Relaxed structures from a DFT study of CH3CCH adsorbed on W(110)

They can include metastable forms and reference structures, such as a clean host or a free molecule. Learned potentials proposed many of the starting structures, and made any amorphous part.

A slab (C3H4W64), relaxed in rev-vdW-DF2 with the first 32 atoms held:
71
Lattice="10.9878 0 0 -3.6626 10.3594 0 0 0 22.5" pbc="T T F"
W 0 0 6
W 2.747 0 6
W 5.494 0 6
W 8.241 0 6
W -0.916 2.59 6
W 1.831 2.59 6
W 4.578 2.59 6
W 7.325 2.59 6
W -1.831 5.18 6
W 0.916 5.18 6
W 3.663 5.18 6
W 6.41 5.18 6
W -2.747 7.769 6
W 0 7.769 6
W 2.747 7.769 6
W 5.494 7.769 6
W 0.916 1.295 8.243
W 3.663 1.295 8.243
W 6.41 1.295 8.243
W 9.156 1.295 8.243
W 0 3.885 8.243
W 2.747 3.885 8.243
W 5.494 3.885 8.243
W 8.241 3.885 8.243
W -0.916 6.475 8.243
W 1.831 6.475 8.243
W 4.578 6.475 8.243
W 7.325 6.475 8.243
W -1.831 9.064 8.243
W 0.916 9.064 8.243
W 3.663 9.064 8.243
W 6.41 9.064 8.243
W 2.756 0.013 10.471
W 8.242 -0.001 10.483
W -0.916 2.59 10.485
W 1.83 2.591 10.491
W 4.579 2.59 10.494
W 7.327 2.588 10.491
W 0.914 5.181 10.483
W 3.661 5.18 10.491
W 6.4 5.166 10.471
W 9.147 5.183 10.499
W -2.746 7.769 10.508
W -0.006 7.778 10.499
W 2.747 7.77 10.485
W 5.499 7.761 10.498
W -3.653 10.357 10.498
W 1.833 10.358 10.491
W 3.649 1.276 12.647
W -0.005 3.886 12.646
W 5.507 3.905 12.647
W 1.829 6.479 12.646
W 0.908 1.305 12.655
W 6.406 1.297 12.657
W 9.161 1.29 12.65
W 2.751 3.882 12.656
W 8.249 3.873 12.655
W -0.906 6.468 12.701
W 4.566 6.479 12.655
W 7.311 6.45 12.72
W -1.813 9.086 12.719
W 0.929 9.061 12.655
W 3.669 9.062 12.65
W 6.394 9.076 12.691
C -2.158 7.354 14.223
C 7.655 8.183 14.189
H 7.237 8.477 15.169
H -0.672 6.309 15.452
C -1.571 6.941 15.563
H 8.674 6.362 16.137
H -1.279 7.835 16.138

A slab (C3H4W64), relaxed in rev-vdW-DF2 with the first 32 atoms held:
71
Lattice="10.9878 0 0 -3.6626 10.3594 0 0 0 22.5" pbc="T T F"
W 0 0 6
W 2.747 0 6
W 5.494 0 6
W 8.241 0 6
W -0.916 2.59 6
W 1.831 2.59 6
W 4.578 2.59 6
W 7.325 2.59 6
W -1.831 5.18 6
W 0.916 5.18 6
W 3.663 5.18 6
W 6.41 5.18 6
W -2.747 7.769 6
W 0 7.769 6
W 2.747 7.769 6
W 5.494 7.769 6
W 0.916 1.295 8.243
W 3.663 1.295 8.243
W 6.41 1.295 8.243
W 9.156 1.295 8.243
W 0 3.885 8.243
W 2.747 3.885 8.243
W 5.494 3.885 8.243
W 8.241 3.885 8.243
W -0.916 6.475 8.243
W 1.831 6.475 8.243
W 4.578 6.475 8.243
W 7.325 6.475 8.243
W -1.831 9.064 8.243
W 0.916 9.064 8.243
W 3.663 9.064 8.243
W 6.41 9.064 8.243
W 2.742 0.002 10.506
W 8.24 -0.001 10.481
W 1.835 2.588 10.503
W 4.586 2.596 10.477
W 7.325 2.591 10.481
W 10.062 2.598 10.48
W -1.833 5.188 10.49
W 0.919 5.18 10.498
W 3.658 5.178 10.492
W 6.412 5.185 10.495
W -2.74 7.776 10.499
W -0.002 7.769 10.497
W 2.751 7.761 10.487
W 5.493 7.764 10.493
W 1.84 10.352 10.48
W 7.314 10.352 10.473
W 5.502 3.873 12.641
W 0.984 9.018 12.649
W 6.401 9.075 12.639
W 3.779 1.236 12.692
W 0.792 1.349 12.682
W 6.416 1.284 12.658
W 9.147 1.305 12.657
W 2.717 3.792 12.719
W -0.066 3.927 12.659
W 8.234 3.893 12.659
W 1.832 6.433 12.668
W 4.566 6.446 12.654
W -0.914 6.508 12.663
W 7.336 6.501 12.657
W 3.671 9.054 12.657
W -1.801 9.156 12.727
C 2.332 2.048 14.14
C 2.229 0.584 14.162
H 2.334 2.554 15.12
H -1.622 9.083 15.314
C -1.493 10.176 15.469
H -0.561 10.303 16.042
H 1.311 0.154 16.071
